Relaxed surfaces of LaPdBi (F-43m)

Miller indices refer to the conventional cell with roughly a = 6.9 Å. A slab's termination, or an adsorbate's site, needn't be the most stable one. Unless it was free, the lattice is the bulk crystal's, which may come from another functional.

A (100) slab (6 Bi, 6 La and 6 Pd atoms), relaxed in RPBE:
18
Lattice="7.0218 0 0 0 7.0218 0 0 0 26.1728" pbc="T T F"
Pd 1.755 5.266 8.387
La 6.989 0.031 9.632
Bi 3.573 0.061 9.553
Bi 6.959 3.449 9.553
La 3.544 3.48 9.632
Pd 1.755 1.755 11.337
Pd 5.266 5.266 11.348
La 3.495 0 13.086
Bi 7.009 0 13.086
La 0.016 3.511 13.086
Bi 3.524 3.511 13.086
Pd 5.266 1.755 14.824
Pd 1.755 5.266 14.835
La 3.544 3.542 16.54
La 6.989 6.991 16.54
Bi 6.959 3.572 16.62
Bi 3.573 6.96 16.62
Pd 1.755 1.755 17.785

A (100) slab with H added as an adsorbate (6 Bi, 1 H, 6 La and 6 Pd atoms), relaxed in RPBE with the first 13 atoms held:
19
Lattice="7.0218 0 0 0 7.0218 0 0 0 26.1728" pbc="T T F"
Pd 1.755 5.266 7.137
Bi 3.573 0.061 8.303
Bi 6.959 3.449 8.303
La 6.989 0.031 8.382
La 3.544 3.48 8.382
Pd 1.755 1.755 10.087
Pd 5.266 5.266 10.098
La 3.495 0 11.836
Bi 7.009 0 11.836
La 0.016 3.511 11.836
Bi 3.524 3.511 11.836
Pd 5.266 1.755 13.574
Pd 1.755 5.266 13.585
Bi 0.017 3.5 15.315
La 3.545 3.553 15.307
Bi 3.517 7.001 15.309
La 6.902 6.904 15.413
Pd 1.572 1.61 16.66
H 1.173 0.289 17.668

A (100) slab with H added as an adsorbate (6 Bi, 1 H, 6 La and 6 Pd atoms, net moment 0.8 μB), relaxed in RPBE with the first 13 atoms held:
19
Lattice="7.0218 0 0 0 7.0218 0 0 0 26.1728" pbc="T T F"
Pd 1.755 5.266 7.137
Bi 3.573 0.061 8.303
Bi 6.959 3.449 8.303
La 6.989 0.031 8.382
La 3.544 3.48 8.382
Pd 1.755 1.755 10.087
Pd 5.266 5.266 10.098
La 3.495 0 11.836
Bi 7.009 0 11.836
La 0.016 3.511 11.836
Bi 3.524 3.511 11.836
Pd 5.266 1.755 13.574
Pd 1.755 5.266 13.585
La 7.015 0.007 15.349
Bi 6.996 3.534 15.311
Bi 3.558 6.977 15.307
La 3.509 3.518 15.354
Pd 1.709 1.821 16.775
H 2.423 1.161 18.084

A (100) slab with H added as an adsorbate (6 Bi, 1 H, 6 La and 6 Pd atoms), relaxed in RPBE with the first 13 atoms held:
19
Lattice="7.0218 0 0 0 7.0218 0 0 0 26.1728" pbc="T T F"
Pd 1.755 5.266 7.137
Bi 3.573 0.061 8.303
Bi 6.959 3.449 8.303
La 6.989 0.031 8.382
La 3.544 3.48 8.382
Pd 1.755 1.755 10.087
Pd 5.266 5.266 10.098
La 3.495 0 11.836
Bi 7.009 0 11.836
La 0.016 3.511 11.836
Bi 3.524 3.511 11.836
Pd 5.266 1.755 13.574
Pd 1.755 5.266 13.585
H 5.267 5.267 15.236
Bi 3.476 0.037 15.349
Bi 0.038 3.473 15.348
La 3.621 3.619 15.314
La 6.913 6.914 15.309
Pd 1.747 1.745 16.681

A (100) slab with H added as an adsorbate (6 Bi, 1 H, 6 La and 6 Pd atoms), relaxed in RPBE with the first 13 atoms held:
19
Lattice="7.0218 0 0 0 7.0218 0 0 0 26.1728" pbc="T T F"
Pd 1.755 5.266 7.137
Bi 3.573 0.061 8.303
Bi 6.959 3.449 8.303
La 6.989 0.031 8.382
La 3.544 3.48 8.382
Pd 1.755 1.755 10.087
Pd 5.266 5.266 10.098
La 3.495 0 11.836
Bi 7.009 0 11.836
La 0.016 3.511 11.836
Bi 3.524 3.511 11.836
Pd 5.266 1.755 13.574
Pd 1.755 5.266 13.585
La 6.991 0.004 15.342
H 5.373 1.86 15.284
La 3.617 3.575 15.342
Bi 3.488 6.884 15.435
Bi 0.11 3.738 15.557
Pd 1.812 1.779 16.555

A (100) slab with H added as an adsorbate (6 Bi, 1 H, 6 La and 6 Pd atoms), relaxed in RPBE with the first 13 atoms held:
19
Lattice="7.0218 0 0 0 7.0218 0 0 0 26.1728" pbc="T T F"
Pd 1.755 5.266 7.137
Bi 3.573 0.061 8.303
Bi 6.959 3.449 8.303
La 6.989 0.031 8.382
La 3.544 3.48 8.382
Pd 1.755 1.755 10.087
Pd 5.266 5.266 10.098
La 3.495 0 11.836
Bi 7.009 0 11.836
La 0.016 3.511 11.836
Bi 3.524 3.511 11.836
Pd 5.266 1.755 13.574
Pd 1.755 5.266 13.585
La 3.451 3.435 15.349
La 6.868 6.934 15.273
Bi 6.915 3.529 15.376
Bi 3.447 6.839 15.517
Pd 1.634 1.664 16.572
H 3.222 5.254 16.782
